Relaxed crystal structures

ThPtPb (F-43m), relaxed in r2SCAN:
{"group": "F-43m", "cell": {"a": 6.862}, "sites": [["Th", "4a", 0, 0, 0], ["Pb", "4b", 0.5, 0.5, 0.5], ["Pt", "4c", 0.25, 0.25, 0.25]]}

Th2ZrPt3Sn3 (Imm2), relaxed in r2SCAN:
{"group": "Imm2", "cell": {"a": 4.687, "b": 14.172, "c": 6.684}, "sites": [["Zr", "2a", 0, 0, 0], ["Th", "4d", 0, 0.3313, 0.002], ["Sn", "2a", 0, 0, 0.5083], ["Sn", "4d", 0, 0.3403, 0.5008], ["Pt", "2b", 0, 0.5, 0.2636], ["Pt", "4d", 0, 0.157, 0.2398]]}

Th2HfPt3Sn3 (Imm2), relaxed in r2SCAN:
{"group": "Imm2", "cell": {"a": 4.675, "b": 14.161, "c": 6.678}, "sites": [["Hf", "2a", 0, 0, 0], ["Th", "4d", 0, 0.3312, 0.003], ["Sn", "2a", 0, 0, 0.51], ["Sn", "4d", 0, 0.3404, 0.5019], ["Pt", "2b", 0, 0.5, 0.2671], ["Pt", "4d", 0, 0.1553, 0.2385]]}

Th3Zr2Pt5Sn5 (C2), relaxed in r2SCAN:
{"group": "I2", "cell": {"a": 10.495, "b": 6.654, "c": 10.467, "beta": 89.65}, "sites": [["Th", "2a", 0, 0, 0], ["Th", "4c", 0.8007, 0.0045, 0.3967], ["Zr", "4c", 0.3979, 0.0022, 0.2006], ["Sn", "2a", 0, 0.4948, 0], ["Sn", "4c", 0.8064, 0.5056, 0.407], ["Sn", "4c", 0.3941, 0.5066, 0.1993], ["Pt", "2b", 0, 0.2684, 0.5], ["Pt", "4c", 0.204, 0.2531, 0.1095], ["Pt", "4c", 0.5871, 0.2379, 0.2948]]}

ThRu2Sn (Fm-3m), relaxed in r2SCAN:
{"group": "Fm-3m", "cell": {"a": 6.768}, "sites": [["Th", "4a", 0, 0, 0], ["Sn", "4b", 0.5, 0.5, 0.5], ["Ru", "8c", 0.25, 0.25, 0.25]]}

ThZrPt2Sn2 (R3m), relaxed in r2SCAN:
{"group": "R3m", "cell": {"a": 4.633, "c": 23.148}, "sites": [["Th", "3a", 0, 0, 0], ["Zr", "3a", 0, 0, 0.5001], ["Pt", "3a", 0, 0, 0.1277], ["Pt", "3a", 0, 0, 0.6177], ["Sn", "3a", 0, 0, 0.2449], ["Sn", "3a", 0, 0, 0.7562]]}

Th2ZrPt3Sn3 (Cm), relaxed in r2SCAN:
{"group": "Cm", "cell": {"a": 8.14, "b": 14.091, "c": 8.203, "beta": 109.31}, "sites": [["Zr", "4b", 0, 0.1666, 0], ["Th", "2a", 0.5013, 0, 0.0015], ["Th", "2a", 0.0017, 0, 0.5005], ["Th", "4b", -0.0002, 0.334, 0.5006], ["Sn", "2a", 0.2399, 0, 0.2397], ["Sn", "2a", 0.7576, 0, 0.7623], ["Sn", "4b", 0.2506, 0.3298, 0.2406], ["Sn", "4b", 0.7523, 0.332, 0.7602], ["Pt", "4b", 0.1183, 0.1671, 0.3555], ["Pt", "2a", 0.6266, 0, 0.3755], ["Pt", "2a", 0.1167, 0, 0.8828], ["Pt", "4b", 0.1337, 0.327, 0.883]]}

Th2ZrPt3Sn3 (P3m1), relaxed in r2SCAN:
{"group": "P3m1", "cell": {"a": 4.686, "c": 11.67}, "sites": [["Th", "1a", 0, 0, 0], ["Zr", "1b", "1/3", "2/3", 0.3278], ["Th", "1c", "2/3", "1/3", 0.656], ["Pt", "1a", 0, 0, 0.2522], ["Pt", "1b", "1/3", "2/3", 0.5601], ["Pt", "1c", "2/3", "1/3", 0.9096], ["Sn", "1c", "2/3", "1/3", 0.1778], ["Sn", "1a", 0, 0, 0.4835], ["Sn", "1b", "1/3", "2/3", 0.8248]]}

Th3Zr2Pt5Sn5 (R3m), relaxed in r2SCAN:
{"group": "R3m", "cell": {"a": 4.663, "c": 58.2}, "sites": [["Th", "3a", 0, 0, 0], ["Th", "3a", 0, 0, 0.5972], ["Th", "3a", 0, 0, 0.7985], ["Zr", "3a", 0, 0, 0.1978], ["Zr", "3a", 0, 0, 0.3994], ["Pt", "3a", 0, 0, 0.0507], ["Pt", "3a", 0, 0, 0.2444], ["Pt", "3a", 0, 0, 0.4461], ["Pt", "3a", 0, 0, 0.6481], ["Pt", "3a", 0, 0, 0.8491], ["Sn", "3a", 0, 0, 0.0972], ["Sn", "3a", 0, 0, 0.2979], ["Sn", "3a", 0, 0, 0.5007], ["Sn", "3a", 0, 0, 0.7024], ["Sn", "3a", 0, 0, 0.8956]]}

Th3Zr2Pt5Sn5 (P3m1), relaxed in r2SCAN:
{"group": "P3m1", "cell": {"a": 4.622, "c": 19.29}, "sites": [["Th", "1a", 0, 0, 0], ["Th", "1a", 0, 0, 0.2051], ["Th", "1a", 0, 0, 0.4081], ["Zr", "1b", "1/3", "2/3", 0.6075], ["Zr", "1c", "2/3", "1/3", 0.7968], ["Pt", "1b", "1/3", "2/3", 0.1403], ["Pt", "1c", "2/3", "1/3", 0.3474], ["Pt", "1a", 0, 0, 0.5624], ["Pt", "1b", "1/3", "2/3", 0.748], ["Pt", "1c", "2/3", "1/3", 0.9357], ["Sn", "1c", "2/3", "1/3", 0.0965], ["Sn", "1b", "1/3", "2/3", 0.3016], ["Sn", "1c", "2/3", "1/3", 0.5173], ["Sn", "1a", 0, 0, 0.7053], ["Sn", "1b", "1/3", "2/3", 0.8905]]}
